Relaxed surfaces of AgZn2InTe4 (I-42m)

Miller indices refer to the conventional cell with roughly a = 6.4 Å, c = 12.7 Å. A slab's termination, or an adsorbate's site, needn't be the most stable one. Unless it was free, the lattice is the bulk crystal's, which may come from another functional.

A (102) slab with CO added as an adsorbate (Ag4CIn4OTe16Zn8), relaxed in r2SCAN+rVV10 with the first 16 atoms held:
34
Lattice="6.2591 0 0 0 17.7088 0 0 0 21.2155" pbc="T T F"
Te 4.569 2.044 5.77
Te 4.541 10.946 5.851
Te 4.314 15.592 5.923
Te 4.442 6.681 5.952
In 5.689 4.321 6.631
Zn 5.745 8.861 6.647
Ag 5.68 13.344 6.609
Zn 5.716 17.56 6.664
Te 1.547 8.771 8.188
Te 1.582 17.65 8.164
Ag 3.13 2.218 8.251
Te 1.582 4.494 8.338
Zn 3.13 6.645 8.251
In 3.13 11.072 8.251
Te 1.547 13.373 8.314
Zn 3.13 15.499 8.251
Te 4.775 6.623 10.324
Te 4.66 15.415 10.445
Te 4.708 2.261 10.473
Zn 6.257 4.366 10.51
Te 4.746 11.082 10.542
Zn 0.078 13.322 10.542
In 0.108 17.634 10.564
Ag 0.268 8.876 10.69
In 2.634 6.782 12.049
Zn 2.67 11.212 12.091
Ag 2.579 15.443 12.21
Zn 2.899 2.257 12.353
Te 1.379 4.42 12.751
Te 1.241 13.166 12.853
Te 1.491 0.165 12.955
Te 1.604 9.025 13.121
C 4.134 2.317 14.11
O 4.748 2.208 15.046

A (102) slab with CO added as an adsorbate (Ag4CIn4OTe16Zn8), relaxed in r2SCAN+rVV10 with the first 16 atoms held:
34
Lattice="6.2591 0 0 0 17.7088 0 0 0 21.2155" pbc="T T F"
Te 4.569 2.044 5.77
Te 4.541 10.946 5.851
Te 4.314 15.592 5.923
Te 4.442 6.681 5.952
In 5.689 4.321 6.631
Zn 5.745 8.861 6.647
Ag 5.68 13.344 6.609
Zn 5.716 17.56 6.664
Te 1.547 8.771 8.188
Te 1.582 17.65 8.164
Ag 3.13 2.218 8.251
Te 1.582 4.494 8.338
Zn 3.13 6.645 8.251
In 3.13 11.072 8.251
Te 1.547 13.373 8.314
Zn 3.13 15.499 8.251
Te 4.775 6.64 10.319
Te 4.61 15.389 10.449
Te 4.751 2.245 10.476
Zn 6.242 4.397 10.51
Zn 0.077 13.343 10.533
Te 4.743 11.09 10.55
In 0.099 17.556 10.556
Ag 0.27 8.895 10.686
Zn 2.702 2.209 12.031
In 2.636 6.764 12.05
Zn 2.658 11.205 12.096
Te 1.393 4.392 12.742
Ag 3.004 15.39 12.729
Te 1.271 13.205 12.826
Te 1.529 0.11 12.903
Te 1.599 9.012 13.119
C 4.216 15.24 14.496
O 4.623 14.987 15.519
